Relaxed structures from a DFT study of interstitial Li in GaAlAs2 (P-4m2)

They can include metastable forms and reference structures, such as a clean host or a free molecule. Learned potentials proposed many of the starting structures, and made any amorphous part.

A periodic cell (Al12As24Ga12Li, charge +1), relaxed in r2SCAN:
49
Lattice="-4.0142 -8.0284 -5.6691 4.0142 -8.0284 5.6691 -8.0284 4.0142 5.6691" pbc="T T T"
Al -6.04 -6.029 -2.796
Al -1.985 -6.017 -2.751
As -1.995 -12.043 -1.424
As -5.999 -8.038 -1.412
As -1.983 -8.04 -1.395
As -5.994 -4.008 -1.424
As -1.984 -3.998 -1.391
Ga -3.999 -12.04 -0.002
Ga -0.019 -12.004 0.016
Ga -8.003 -8.035 0.005
Ga -3.998 -8.027 0.01
Ga -7.971 -4.053 0.028
Ga -3.999 -4.015 0.015
Ga -0.018 -0.037 0.014
As -3.982 -10.039 1.417
As 0.022 -10.023 1.445
As -8.008 -6.044 1.446
As -3.984 -6.024 1.426
As 0.023 -6.019 1.437
As -3.995 -2.009 1.427
As 0.021 -2.017 1.446
As -0.002 -14.049 1.462
As -7.981 -2.006 1.469
Al -5.999 -10.036 2.785
Al -1.992 -10.031 2.843
Al -5.987 -5.987 2.821
Al -1.982 -6.015 2.844
Al -1.993 -2.01 2.845
Al -10.015 -6.016 2.853
Al -5.958 -2.006 2.882
As -5.994 -12.064 4.24
As -6.001 -8.007 4.235
As -1.977 -8.027 4.246
As 2.014 -8.027 4.25
As -1.988 -4.014 4.249
As -6.005 -4.019 4.267
As -6.004 0.007 4.267
Li -5.994 -10.044 5.682
Ga -3.954 -7.994 5.682
Ga 0.016 -8.031 5.682
Ga -8.008 -4.007 5.693
Ga -3.986 -4.014 5.672
Ga -8.006 -0.002 5.693
As -3.997 -6.008 7.109
As 0.024 -6.016 7.086
As -4.007 -2.011 7.089
Al -1.977 -6.052 8.491
Al -6 -6.024 8.523
Al -6 -2.008 8.514

A periodic cell (Al12As24Ga12Li, charge +1), relaxed in r2SCAN:
49
Lattice="-4.0142 -8.0284 -5.6691 4.0142 -8.0284 5.6691 -8.0284 4.0142 5.6691" pbc="T T T"
Li -4.011 -8.03 -2.838
Al -6.061 -5.987 -2.838
As -2.012 -12.059 -1.419
As -6.06 -8.03 -1.412
As -1.967 -8.03 -1.405
As -6.025 -4.004 -1.422
As -2.016 -4.004 -1.42
Ga -4.016 -8.031 0.043
Ga -8.03 -4.008 -0.004
Ga -4.021 -4.017 -0.001
As 0 -14.016 1.406
As -4.015 -10.046 1.427
As -0.001 -10.04 1.434
As -8.009 -6.015 1.413
As -4.011 -6.013 1.423
As 0.001 -6.021 1.433
As -8.015 -2.005 1.41
As -4.024 -2.009 1.406
As 0.005 -2.044 1.407
Al -6.022 -10.034 2.834
Al -2.012 -10.03 2.84
Al -9.993 -6.056 2.836
Al -6.012 -6.027 2.837
Al -2.01 -6.026 2.838
Al -9.995 -1.977 2.833
Al -6.018 -2.01 2.83
Al -2.044 -2.045 2.833
As -6.013 -12.041 4.236
As -6.008 -8.032 4.24
As -2.007 -8.027 4.241
As 1.996 -8.032 4.238
As -6.013 -4.016 4.234
As -2.009 -4.027 4.249
As -6.017 0.004 4.228
Ga -8.019 -7.98 5.632
Ga -8.024 -0.049 5.633
Ga -4.006 -8.023 5.669
Ga -0.005 -8.029 5.663
Ga -7.97 -4.017 5.703
Ga -4.015 -4.024 5.667
Ga -0.006 -4.012 5.669
Ga -4.061 -0.008 5.704
As -4.014 -6.024 7.088
As -0.014 -6.023 7.076
As -4.009 -2.023 7.09
Al -6.011 -6.02 8.501
Al -2.011 -6.014 8.496
Al -6.011 -2.014 8.502
Ga -4.014 -4.015 11.292

A periodic cell (Al12As24Ga12Li, charge +1), relaxed in r2SCAN:
49
Lattice="-4.0142 -8.0284 -5.6691 4.0142 -8.0284 5.6691 -8.0284 4.0142 5.6691" pbc="T T T"
Al -5.988 -6.078 -2.837
As -1.983 -12.083 -1.424
As -5.99 -8.079 -1.432
As -1.988 -8.082 -1.436
As -5.991 -4.079 -1.426
As -1.981 -4.078 -1.426
Ga -3.988 -8.081 -0.011
Ga -11.951 -4.069 0.027
Ga -7.995 -4.074 -0.005
Ga -3.988 -4.066 -0.004
As 0.038 -14.102 1.427
As -3.993 -10.089 1.401
As 0.035 -10.124 1.396
As -7.995 -6.074 1.414
As -3.994 -6.074 1.402
As 0.034 -6.035 1.405
As -7.988 -2.073 1.418
As -3.982 -2.068 1.419
As 0.034 -2.062 1.43
Al -5.985 -10.091 2.827
Al -2.012 -10.126 2.825
Li 0.027 -8.078 2.813
Al -9.99 -6.072 2.828
Al -5.992 -6.063 2.822
Al -2.015 -6.035 2.829
Al -9.99 -2.063 2.83
Al -5.986 -2.056 2.831
Al -1.979 -2.052 2.833
As -5.978 -12.095 4.231
As -5.984 -8.075 4.221
As -5.982 -4.063 4.233
As -1.98 -4.053 4.244
As -5.975 -0.055 4.237
As -2.014 -8.083 4.251
As 2.082 -8.077 4.262
Ga -7.989 -8.131 5.625
Ga -7.999 -4.062 5.62
Ga -7.987 -0.003 5.627
Ga -4.029 -8.089 5.699
Ga 0.03 -8.082 5.703
Ga -3.986 -4.061 5.662
Ga 0.024 -4.07 5.663
Ga -3.974 -0.046 5.665
As -3.961 -6.068 7.079
As 0.037 -6.067 7.087
As -3.969 -2.056 7.076
Al -5.948 -6.104 8.499
Al -1.963 -6.077 8.503
Al -5.946 -2.026 8.499

A periodic cell (Al24As48Ga24Li, charge +1), relaxed in r2SCAN:
97
Lattice="8.0284 0 -11.3381 4.0142 12.0426 -5.6691 8.0284 4.0142 11.3381" pbc="T T T"
As 10.037 8.032 -12.759
As 10.036 12.041 -12.751
As 14.05 12.027 -12.735
Ga 12.044 8.036 -11.339
Ga 12.037 12.039 -11.322
As 8.01 2.008 -9.888
As 8.027 6.039 -9.903
As 12.045 6.036 -9.905
As 8.032 10.032 -9.916
As 12.046 10.032 -9.909
As 16.056 14.048 -9.908
Al 10.037 6.025 -8.497
Al 10.038 10.028 -8.503
Al 14.053 10.035 -8.498
Al 10.036 2.008 -8.425
As 6.021 4.016 -7.083
As 10.037 4.031 -7.066
As 6.024 8.027 -7.09
As 10.036 8.028 -7.085
As 14.048 8.03 -7.088
As 6.021 12.022 -7.113
As 10.051 12.039 -7.095
As 14.05 12.043 -7.089
Ga 8.023 4.016 -5.655
Ga 12.051 4.014 -5.651
Ga 8.03 8.019 -5.668
Ga 12.045 8.027 -5.664
Ga 8.072 11.998 -5.664
Ga 12.053 12.039 -5.662
Ga 16.055 12.046 -5.671
Ga 20.028 16.013 -5.663
As 4.031 2.006 -4.264
As 16.052 10.037 -4.251
As 8.027 2.007 -4.241
As 4.018 6.024 -4.247
As 8.032 6.021 -4.238
As 12.044 6.023 -4.239
As 4.011 10.018 -4.234
As 8.031 10.018 -4.234
As 12.045 10.034 -4.244
As 12.049 14.048 -4.245
As 16.057 14.047 -4.246
Al 18.061 10.069 -2.861
Al 6.023 2.007 -2.832
Al 10.034 2.007 -2.828
Al 6.023 6.03 -2.834
Al 10.038 6.022 -2.825
Al 14.049 6.022 -2.831
Al 6.021 10.034 -2.827
Al 10.045 10.033 -2.827
Al 14.05 10.043 -2.834
Al 10.073 14.048 -2.803
Al 14.055 14.049 -2.831
Al 18.055 14.053 -2.83
As 2.006 4.033 -1.443
As 6.037 4.019 -1.427
As 10.036 4.014 -1.417
As 14.035 4.011 -1.425
As 6.021 8.03 -1.417
As 10.036 8.029 -1.416
As 14.036 8.033 -1.426
As 10.035 12.038 -1.414
As 14.049 12.044 -1.418
Li 2.01 2.001 0.001
Ga 8.037 4.015 0.009
Ga 12.035 4.011 0.007
Ga 4.057 4.057 0.003
Ga 8.03 8.029 0.004
Ga 12.036 8.031 0.008
Ga 16.014 8.073 0.005
Ga 8.036 12.039 0.017
Ga 12.045 12.037 0.003
Ga 16.056 12.047 -0.006
Ga 16.052 16.048 -0.004
As 8.027 6.021 1.423
As 12.037 6.021 1.423
As 8.03 10.031 1.429
As 12.041 10.035 1.427
As 12.036 14.048 1.417
As 4.034 2.007 1.451
Al 6.029 6.025 2.841
Al 10.031 6.023 2.836
Al 10.036 10.036 2.839
Al 14.043 10.033 2.839
Al 10.035 14.042 2.837
Al 14.046 14.016 2.806
Al 14.013 6.021 2.863
As 10.036 4.015 4.244
As 10.037 8.029 4.247
As 6.022 4.019 4.253
As 10.036 12.041 4.251
Ga 8.033 4.01 5.664
Ga 8.028 8.035 5.661
Ga 12.037 8.036 5.666
Ga 12.042 12.04 5.663
As 8.012 6.023 7.076
Al 10.035 6.021 8.432

A periodic cell (Al12As24Ga12Li, charge +1), relaxed in r2SCAN:
49
Lattice="-4.0142 -8.0284 -5.6691 4.0142 -8.0284 5.6691 -8.0284 4.0142 5.6691" pbc="T T T"
Al -2.042 -10.036 -2.862
Al -6.053 -6.011 -2.908
Al -2.03 -6.028 -2.859
As -2.024 -12.038 -1.464
As -2.038 -8.028 -1.458
As -6.131 -4.007 -1.508
As -2.028 -4.003 -1.459
As -6.039 -7.942 -1.401
Ga -4.152 -4.02 -0.131
Ga -4.01 -8.014 -0.009
Ga -0.038 -8.028 -0.035
Ga -8.094 -4.008 -0.018
Li -2.013 -3.983 1.316
As -0.016 -14.039 1.384
As -4.062 -10.037 1.375
As -0.024 -10.032 1.384
As -8.059 -6.005 1.404
As -4.022 -5.996 1.403
As -0.047 -6.005 1.38
As -8.055 -2.004 1.397
As -4.007 -2.026 1.385
As -0.043 -2.012 1.381
Al -6.057 -10.03 2.805
Al -2.045 -10.029 2.764
Al -6.047 -6.003 2.812
Al 1.974 -6.006 2.794
Al -6.032 -2.033 2.783
Al -2.028 -6.123 2.884
Al -2.024 -1.887 2.89
As -5.964 0.005 4.147
As -6.064 -12.038 4.211
As -6.046 -8.019 4.2
As 1.976 -8.014 4.199
As -6.057 -4.005 4.22
As -2.037 -4.009 4.181
As -2.039 -8.096 4.266
Ga -7.931 0.002 5.54
Ga -8.047 -8.021 5.627
Ga -0.003 -8.035 5.64
Ga 3.973 -8.017 5.629
Ga -4.047 -4.01 5.626
Ga -0.019 -4.006 5.607
Ga -4.07 -8.028 5.654
Ga -4.036 0.013 5.675
As -4.042 -6.014 7.049
As -0.033 -6.012 7.029
As -4.044 -2.01 7.053
Al -2.03 -5.99 8.445
Al -6.048 -6 8.464

A periodic cell (Al12As24Ga12Li, charge +1), relaxed in HSE06:
49
Lattice="-4.0142 -8.0284 -5.6691 4.0142 -8.0284 5.6691 -8.0284 4.0142 5.6691" pbc="T T T"
Al -6.04 -6.029 -2.796
Al -1.985 -6.017 -2.751
As -1.995 -12.043 -1.424
As -5.999 -8.038 -1.412
As -1.983 -8.04 -1.395
As -5.994 -4.008 -1.424
As -1.984 -3.998 -1.391
Ga -3.999 -12.04 -0.002
Ga -0.019 -12.004 0.016
Ga -8.003 -8.035 0.005
Ga -3.998 -8.027 0.01
Ga -7.971 -4.053 0.028
Ga -3.999 -4.015 0.015
Ga -0.018 -0.037 0.014
As -3.982 -10.039 1.417
As 0.022 -10.023 1.445
As -8.008 -6.044 1.446
As -3.984 -6.024 1.426
As 0.023 -6.019 1.437
As -3.995 -2.009 1.427
As 0.021 -2.017 1.446
As -0.002 -14.049 1.462
As -7.981 -2.006 1.469
Al -5.999 -10.036 2.785
Al -1.992 -10.031 2.843
Al -5.987 -5.987 2.821
Al -1.982 -6.015 2.844
Al -1.993 -2.01 2.845
Al -10.015 -6.016 2.853
Al -5.958 -2.006 2.882
As -5.994 -12.064 4.24
As -6.001 -8.007 4.235
As -1.977 -8.027 4.246
As 2.014 -8.027 4.25
As -1.988 -4.014 4.249
As -6.005 -4.019 4.267
As -6.004 0.007 4.267
Li -5.994 -10.044 5.682
Ga -3.954 -7.994 5.682
Ga 0.016 -8.031 5.682
Ga -8.008 -4.007 5.693
Ga -3.986 -4.014 5.672
Ga -8.006 -0.002 5.693
As -3.997 -6.008 7.109
As 0.024 -6.016 7.086
As -4.007 -2.011 7.089
Al -1.977 -6.052 8.491
Al -6 -6.024 8.523
Al -6 -2.008 8.514

A periodic cell (Al12As24Ga12Li, net moment 1 μB), relaxed in HSE06:
49
Lattice="-4.0142 -8.0284 -5.6691 4.0142 -8.0284 5.6691 -8.0284 4.0142 5.6691" pbc="T T T"
Al -6.038 -6.018 -2.797
Al -1.988 -6.027 -2.759
As -2.01 -12.042 -1.429
As -5.991 -8.034 -1.418
As -1.967 -8.04 -1.395
As -5.993 -4.01 -1.414
As -1.997 -4.002 -1.404
Ga -4.009 -12.04 0.011
Ga -0.033 -12.002 0.016
Ga -8.005 -8.034 0.001
Ga -3.98 -8.026 0.019
Ga -7.962 -4.052 0.042
Ga -4.001 -4.016 0.03
Ga 0.012 -4.019 0.018
Ga 0.008 -0.044 0.038
As -3.986 -10.04 1.417
As 0.02 -10.031 1.441
As -8.013 -6.048 1.432
As -3.992 -6.021 1.429
As 0.021 -6.01 1.434
As -7.99 -1.997 1.45
As -3.996 -2.011 1.428
As 0.02 -2.033 1.442
As -0.004 -14.037 1.452
Al -6.003 -10.051 2.787
Al -1.992 -10.038 2.847
Al -10.014 -6.011 2.85
Al -5.999 -5.978 2.827
Al -1.986 -6.013 2.845
Al -1.992 -2.014 2.848
Al -5.969 -2.018 2.875
As -5.986 -12.065 4.238
As -6.01 -8.012 4.226
As -1.968 -8.026 4.243
As -6.012 0.004 4.249
As 2.039 -8.027 4.256
As -5.994 -4.016 4.268
As -1.994 -4.015 4.253
Li -6 -10.043 5.677
Ga -3.953 -7.988 5.68
Ga 0.037 -8.032 5.69
Ga -7.986 -4.006 5.71
Ga -3.983 -4.01 5.692
As -4.002 -6.008 7.1
As 0.018 -6.015 7.088
As -4.009 -2.002 7.083
Al -6.001 -6.016 8.522
Al -1.987 -6.039 8.491
Al -5.999 -2.013 8.515

A periodic cell (Al12As24Ga12Li, charge +1), relaxed in DD-RSH-CAM:
49
Lattice="-4.0142 -8.0284 -5.6691 4.0142 -8.0284 5.6691 -8.0284 4.0142 5.6691" pbc="T T T"
Al -6.039 -6.029 -2.796
Al -1.985 -6.018 -2.751
As -1.996 -12.044 -1.431
As -6 -8.039 -1.42
As -1.984 -8.04 -1.403
As -5.994 -4.009 -1.432
As -1.985 -3.998 -1.398
Ga -4 -12.04 -0.001
Ga -0.019 -12.003 0.017
Ga -8.004 -8.035 0.006
Ga -3.999 -8.027 0.011
Ga -7.972 -4.053 0.029
Ga -4 -4.015 0.016
Ga -0.019 -0.037 0.015
As -3.982 -10.038 1.423
As -3.984 -6.024 1.433
As 0.023 -6.019 1.444
As -3.994 -2.008 1.434
As -0.002 -14.049 1.469
As 0.023 -10.023 1.452
As -8.007 -6.044 1.453
As -7.981 -2.005 1.476
As 0.021 -2.016 1.453
Al -5.999 -10.037 2.785
Al -1.992 -10.031 2.843
Al -5.987 -5.987 2.821
Al -1.982 -6.016 2.844
Al -1.993 -2.011 2.845
Al -10.014 -6.016 2.853
Al -5.958 -2.006 2.882
As -5.995 -12.065 4.233
As -6.001 -8.008 4.228
As -1.978 -8.027 4.238
As 2.014 -8.027 4.242
As -1.988 -4.014 4.242
As -6.005 -4.019 4.26
As -6.004 0.007 4.26
Li -5.994 -10.044 5.682
Ga -3.954 -7.993 5.683
Ga 0.016 -8.031 5.683
Ga -8.008 -4.007 5.694
Ga -3.986 -4.014 5.673
Ga -8.006 -0.001 5.694
As -3.997 -6.007 7.116
As 0.025 -6.016 7.093
As -4.007 -2.011 7.096
Al -1.977 -6.052 8.491
Al -6 -6.024 8.522
Al -6 -2.008 8.514

A periodic cell (Al12As24Ga12Li, net moment 1 μB), relaxed in DD-RSH-CAM:
49
Lattice="-4.0142 -8.0284 -5.6691 4.0142 -8.0284 5.6691 -8.0284 4.0142 5.6691" pbc="T T T"
Al -6.037 -6.018 -2.797
Al -1.987 -6.028 -2.759
As -2.011 -12.043 -1.436
As -5.99 -8.034 -1.423
As -1.967 -8.04 -1.401
As -5.993 -4.01 -1.422
As -1.998 -4.002 -1.411
Ga -4.01 -12.04 0.01
Ga -0.034 -12.002 0.014
Ga -8.006 -8.034 -0.001
Ga -3.98 -8.026 0.018
Ga -7.962 -4.052 0.039
Ga -4.002 -4.017 0.029
Ga 0.011 -4.019 0.017
Ga 0.007 -0.044 0.036
As -3.986 -10.041 1.423
As 0.02 -10.031 1.447
As -8.011 -6.048 1.439
As -3.992 -6.022 1.435
As 0.022 -6.011 1.44
As -3.995 -2.011 1.433
As 0.02 -2.033 1.448
As -0.002 -14.037 1.456
As -7.99 -1.997 1.454
Al -6.002 -10.051 2.791
Al -1.992 -10.037 2.848
Al -5.998 -5.978 2.83
Al -1.985 -6.013 2.846
Al -1.992 -2.014 2.849
Al -10.014 -6.011 2.851
Al -5.969 -2.018 2.875
As -5.986 -12.064 4.234
As -6.011 -8.013 4.223
As -1.967 -8.026 4.238
As -1.995 -4.015 4.246
As -6.013 0.003 4.244
As 2.038 -8.027 4.25
As -5.996 -4.015 4.261
Li -6 -10.043 5.677
Ga -3.953 -7.987 5.679
Ga 0.037 -8.031 5.69
Ga -7.987 -4.007 5.709
Ga -3.984 -4.01 5.689
As -4.001 -6.008 7.107
As 0.018 -6.014 7.094
As -4.007 -2.003 7.09
Al -6.001 -6.016 8.524
Al -1.986 -6.039 8.495
Al -5.999 -2.013 8.516
